Relaxed structures: Pnma Sb2Se3(101) on I-42d CuGaSe2(110)

2 cells of Sb2Se3(101) on 3 of CuGaSe2(110), with [010] along [1-10]; the film is strained by −0.9% and −0.9% in the plane and +0.8% along its normal. The learned potential PET-MAD placed the film on the substrate, for up to three pairs of terminations. DFT then relaxed up to 6 Å on each side of the interface, with the rest of the substrate held and the rest of the film rigid, and the same atoms of each slab alone.

The interface (36 Cu, 36 Ga, 48 Sb and 144 Se atoms), relaxed in r2SCAN+rVV10:
264
Lattice="4.6083 6.4309 0 -15.7654 6.4309 0 0 0 64" pbc="T T F"
Se -3.401 2.473 7.031
Se -12.375 8.904 7.031
Se -5.584 8.904 7.031
Se -7.937 5.7 7.373
Se -1.146 5.7 7.373
Se -10.12 12.131 7.373
Cu -8.285 3.41 7.976
Cu -1.493 3.41 7.976
Ga -12.689 6.819 7.951
Ga -5.898 6.819 7.951
Ga 0.893 6.818 7.951
Cu -10.468 9.84 7.976
Cu -4.291 3.028 9.173
Cu -13.265 9.459 9.173
Cu -6.474 9.459 9.173
Se 0.098 2.422 9.386
Se -11.276 5.522 9.381
Se -4.485 5.522 9.381
Se 2.306 5.522 9.381
Ga -9.042 6.434 9.37
Ga -2.25 6.434 9.37
Ga 4.541 6.434 9.37
Se -8.877 8.853 9.386
Se -2.086 8.853 9.386
Se -3.354 2.401 11.317
Ga -7.858 3.226 11.341
Ga -1.067 3.226 11.341
Cu -12.377 6.423 11.326
Cu -5.586 6.423 11.326
Cu 1.205 6.423 11.326
Se -12.328 8.832 11.317
Se -5.537 8.832 11.317
Ga -10.041 9.657 11.341
Se -7.863 5.647 11.361
Se -1.071 5.647 11.361
Se -10.045 12.078 11.361
Cu 0 0 13.319
Se 0.021 2.399 13.335
Ga -4.487 3.215 13.319
Ga 2.304 3.215 13.319
Se -11.239 5.639 13.304
Se -4.448 5.639 13.304
Se 2.343 5.639 13.304
Cu -8.974 6.431 13.319
Cu -2.183 6.431 13.319
Se -8.953 8.83 13.335
Se -2.161 8.83 13.335
Ga -6.67 9.646 13.319
Se -3.356 2.424 15.313
Cu -7.883 3.215 15.297
Cu -1.091 3.215 15.297
Se -7.861 5.615 15.282
Se -1.07 5.615 15.282
Ga -12.37 6.431 15.297
Ga -5.579 6.431 15.297
Ga 1.213 6.431 15.297
Se -12.331 8.855 15.313
Se -5.539 8.855 15.313
Cu -10.066 9.646 15.297
Se -10.044 12.045 15.282
Ga 0 0 17.275
Se 0.039 2.424 17.26
Cu -4.487 3.215 17.275
Cu 2.304 3.215 17.275
Se -11.257 5.615 17.291
Se -4.466 5.615 17.291
Se 2.326 5.615 17.291
Ga -8.974 6.431 17.275
Ga -2.183 6.431 17.275
Se -8.935 8.855 17.26
Se -2.144 8.855 17.26
Cu -6.67 9.646 17.275
Se -3.374 2.399 19.238
Se -12.348 8.83 19.238
Se -5.557 8.83 19.238
Ga -7.883 3.215 19.253
Ga -1.091 3.215 19.253
Se -7.843 5.639 19.268
Se -1.052 5.639 19.268
Cu -12.37 6.431 19.253
Cu -5.579 6.431 19.253
Cu 1.213 6.431 19.253
Ga -10.066 9.646 19.253
Se -10.026 12.07 19.268
Cu 0 0 21.231
Se 0.021 2.399 21.246
Ga -4.487 3.215 21.231
Ga 2.304 3.215 21.231
Se -11.239 5.639 21.216
Se -4.448 5.639 21.216
Se 2.343 5.639 21.216
Cu -8.974 6.431 21.231
Cu -2.183 6.431 21.231
Se -8.953 8.83 21.246
Se -2.161 8.83 21.246
Ga -6.67 9.646 21.231
Se -3.356 2.424 23.224
Cu -7.883 3.215 23.209
Cu -1.091 3.215 23.209
Se -7.861 5.615 23.194
Se -1.07 5.615 23.194
Ga -12.37 6.431 23.209
Ga -5.579 6.431 23.209
Ga 1.213 6.431 23.209
Se -12.331 8.855 23.224
Se -5.539 8.855 23.224
Cu -10.066 9.646 23.209
Se -10.044 12.045 23.194
Se 0.061 2.408 25.152
Cu -4.513 3.233 25.165
Se -11.253 5.605 25.203
Se -4.456 5.623 25.22
Se 2.349 5.583 25.19
Ga -8.963 6.428 25.202
Ga -2.184 6.453 25.151
Se -8.956 8.856 25.157
Se -2.155 8.864 25.157
Cu -13.439 9.611 25.227
Cu -6.684 9.631 25.195
Ga -11.133 12.841 25.222
Se -3.3 2.378 27.052
Ga -1.035 3.264 27.126
Se -1.007 5.667 27.121
Cu 1.259 6.431 27.126
Se -5.599 8.674 27.112
Ga -3.371 9.587 27.146
Se -7.78 5.577 27.157
Cu -12.37 6.408 27.158
Se -12.382 8.835 27.24
Ga -10.094 9.64 27.159
Se -10.039 12.081 27.241
Cu -5.408 6.231 27.396
Ga -4.793 3.457 28.534
Cu -2.657 6.48 28.558
Ga -6.861 9.719 28.927
Cu -9.142 6.32 28.988
Ga 2.282 3.537 29.088
Se -11.381 5.616 29.147
Se -2.204 8.742 29.102
Se -9.05 8.758 29.1
Cu -0.026 0.189 29.154
Se 0.032 2.596 29.186
Se 2.289 5.899 29.235
Se -4.504 5.515 29.521
Se -8.07 5.077 30.839
Se -5.763 8.32 30.789
Se -12.575 9.6 31.519
Se -14.875 6.442 31.61
Sb 2.968 5.824 32.145
Se -11.801 5.047 32.263
Se -9.455 8.246 32.287
Sb 0.64 2.591 32.398
Sb -7.259 6.852 32.587
Sb -4.946 10.12 32.563
Se -2.209 2.501 33.589
Se 0.06 5.726 33.606
Sb -11.179 7.053 34.112
Sb -8.878 10.296 34.096
Sb -5.067 2.119 34.504
Sb -2.711 5.304 34.479
Se 1.419 2.306 34.904
Se -9.184 5.607 34.931
Se 3.649 5.551 34.906
Se -6.92 8.834 34.975
Se -5.315 4.804 35.374
Se -2.995 8.031 35.37
Sb -1.25 1.738 35.876
Sb 1.113 4.992 35.857
Se -12.737 5.687 36.268
Se -10.448 8.886 36.285
Se -1.747 4.606 36.746
Se 0.609 7.805 36.732
Sb -8.48 7.379 37.059
Sb -6.176 10.594 37.059
Sb -4.85 4.804 38.03
Sb -2.546 8.02 38.03
Se -7.456 4.242 38.215
Se -5.152 7.458 38.215
Sb -12.311 7.726 38.553
Sb -10.007 10.941 38.553
Se -10.157 6.184 38.921
Se -7.853 9.399 38.921
Se 0.872 3.14 39.109
Se 3.176 6.355 39.109
Se -13.544 6.176 40.361
Se -11.24 9.391 40.361
Se -2.517 3.13 40.545
Se -0.213 6.345 40.545
Sb -0.363 1.588 40.917
Sb 1.941 4.804 40.917
Se -5.219 5.071 41.256
Se -2.914 8.287 41.256
Sb -7.825 4.507 41.441
Sb -5.52 7.723 41.441
Sb -4.188 1.921 42.413
Sb -1.884 5.136 42.413
Se -8.54 7.463 42.431
Se -6.235 10.679 42.431
Sb -11.433 7.102 43.04
Sb -9.129 10.318 43.04
Se 0.087 3.705 43.307
Se 2.391 6.92 43.307
Se -14.063 6.554 43.813
Se -11.759 9.77 43.813
Se -7.442 4.225 44.075
Se -5.138 7.44 44.075
Se -3.512 3.849 44.577
Se -1.207 7.064 44.577
Sb -7.779 6.88 44.85
Sb -5.475 10.095 44.85
Sb -1.546 2.41 45.475
Sb 0.758 5.625 45.475
Se -10.659 6.526 45.457
Se -8.354 9.741 45.457
Sb -13.681 6.266 46.445
Sb -11.377 9.482 46.445
Se 1.783 2.489 46.63
Se 4.087 5.704 46.63
Sb -5.376 2.757 46.969
Sb -3.072 5.972 46.969
Se -0.918 4.43 47.336
Se 1.386 7.646 47.336
Se -7.959 4.602 47.524
Se -5.655 7.817 47.524
Se -4.306 4.422 48.776
Se -2.002 7.638 48.776
Se -9.044 7.807 48.961
Se -6.74 11.022 48.961
Sb -6.89 6.266 49.332
Sb -4.586 9.481 49.332
Se -14.05 6.533 49.671
Se -11.746 9.748 49.671
Sb 1.414 2.754 49.856
Sb 3.718 5.969 49.856
Se -1.605 2.494 50.846
Se 0.699 5.71 50.846
Sb -10.715 6.598 50.829
Sb -8.411 9.814 50.829
Sb -4.502 2.121 51.477
Sb -2.197 5.337 51.477
Se -8.731 5.16 51.696
Se -6.427 8.375 51.696
Se -4.861 4.824 52.245
Se -2.556 8.039 52.245
Se -13.947 8.903 52.497
Se -11.643 12.118 52.497
Se -12.344 5.315 52.892
Se -10.04 8.53 52.892
Sb -0.811 1.913 53.243
Sb 1.493 5.128 53.243
Se -3.683 1.548 53.851
Se -1.378 4.764 53.851
Sb -8.111 7.145 53.901
Sb -5.806 10.361 53.901
Sb -4.513 4.579 54.837
Sb -2.209 7.795 54.837
Se -7.039 3.956 55.342
Se -4.734 7.172 55.342
Sb -12.01 7.502 55.323
Sb -9.706 10.718 55.323
Se -9.88 5.979 55.741
Se -7.575 9.194 55.741
Se -13.583 6.192 56.988
Se -11.279 9.407 56.988

The strained slab of Pnma Sb2Se3(101) alone (48 Sb and 72 Se atoms), relaxed in r2SCAN+rVV10:
120
Lattice="4.6083 6.4309 0 -15.7654 6.4309 0 0 0 40.32" pbc="T T F"
Se -7.858 4.544 7.091
Se -5.554 7.759 7.091
Se -11.53 4.744 8.35
Se -9.226 7.959 8.35
Se -14.387 6.791 8.725
Se -12.083 10.006 8.725
Sb -7.105 6.435 8.764
Sb -4.801 9.651 8.764
Sb 1.153 2.954 9.207
Sb 3.457 6.169 9.207
Se -1.982 2.767 10.214
Se 0.322 5.982 10.214
Sb -11.024 6.812 10.172
Sb -8.72 10.027 10.172
Sb -4.86 2.392 10.837
Sb -2.556 5.608 10.837
Se -9.105 5.436 11.207
Se -6.801 8.651 11.207
Se -5.185 5.062 11.605
Se -2.881 8.277 11.605
Se 1.508 2.698 11.788
Se 3.812 5.913 11.788
Se -12.713 5.589 12.366
Se -10.409 8.805 12.366
Sb -1.162 2.171 12.589
Sb 1.143 5.387 12.589
Se -4.024 1.797 13.21
Se -1.72 5.013 13.21
Sb -8.447 7.369 13.271
Sb -6.143 10.585 13.271
Sb -4.817 4.795 14.242
Sb -2.512 8.011 14.242
Se -7.423 4.233 14.427
Se -5.118 7.449 14.427
Sb -12.277 7.717 14.766
Sb -9.973 10.932 14.766
Se -10.124 6.174 15.133
Se -7.819 9.39 15.133
Se 0.905 3.13 15.321
Se 3.209 6.346 15.321
Se -13.511 6.166 16.573
Se -11.207 9.382 16.573
Se -2.484 3.12 16.758
Se -0.18 6.336 16.758
Sb -0.33 1.579 17.129
Sb 1.974 4.795 17.129
Se -5.186 5.062 17.468
Se -2.881 8.277 17.468
Sb -7.791 4.498 17.653
Sb -5.487 7.713 17.653
Sb -4.155 1.912 18.626
Sb -1.851 5.127 18.626
Se -8.506 7.454 18.643
Se -6.202 10.669 18.643
Sb -11.4 7.093 19.253
Sb -9.096 10.308 19.253
Se 0.12 3.695 19.519
Se 2.424 6.911 19.519
Se -14.03 6.545 20.025
Se -11.725 9.761 20.025
Se -7.409 4.215 20.287
Se -5.105 7.431 20.287
Se -3.478 3.839 20.79
Se -1.174 7.054 20.79
Sb -7.746 6.87 21.063
Sb -5.442 10.086 21.063
Sb -1.513 2.4 21.687
Sb 0.791 5.616 21.687
Se -10.625 6.517 21.669
Se -8.321 9.732 21.669
Sb -13.648 6.257 22.658
Sb -11.344 9.472 22.658
Se -13.95 8.91 22.843
Se -11.645 12.126 22.843
Sb -5.343 2.748 23.181
Sb -3.039 5.963 23.181
Se -0.885 4.421 23.549
Se 1.419 7.636 23.549
Se -7.926 4.592 23.737
Se -5.622 7.808 23.737
Se -4.273 4.413 24.989
Se -1.969 7.628 24.989
Se -9.011 7.798 25.173
Se -6.707 11.013 25.173
Sb -6.857 6.256 25.545
Sb -4.553 9.472 25.545
Se -14.017 6.524 25.884
Se -11.713 9.739 25.884
Sb 1.447 2.744 26.069
Sb 3.751 5.96 26.069
Sb -10.682 6.589 27.041
Sb -8.378 9.804 27.041
Se -1.572 2.485 27.059
Se 0.732 5.7 27.059
Sb -4.468 2.112 27.69
Sb -2.164 5.327 27.69
Se -8.698 5.15 27.908
Se -6.394 8.366 27.908
Se -4.827 4.814 28.457
Se -2.523 8.03 28.457
Se -13.914 8.893 28.71
Se -11.61 12.109 28.71
Se -12.31 5.306 29.105
Se -10.006 8.521 29.105
Sb -0.777 1.904 29.455
Sb 1.527 5.119 29.455
Se -3.649 1.539 30.064
Se -1.345 4.754 30.064
Sb -8.077 7.136 30.113
Sb -5.773 10.351 30.113
Sb -4.48 4.57 31.05
Sb -2.176 7.785 31.05
Sb -11.977 7.493 31.536
Sb -9.673 10.708 31.536
Se -7.005 3.947 31.555
Se -4.701 7.162 31.555
Se -9.846 5.969 31.954
Se -7.542 9.185 31.954
Se -13.55 6.183 33.201
Se -11.246 9.398 33.201
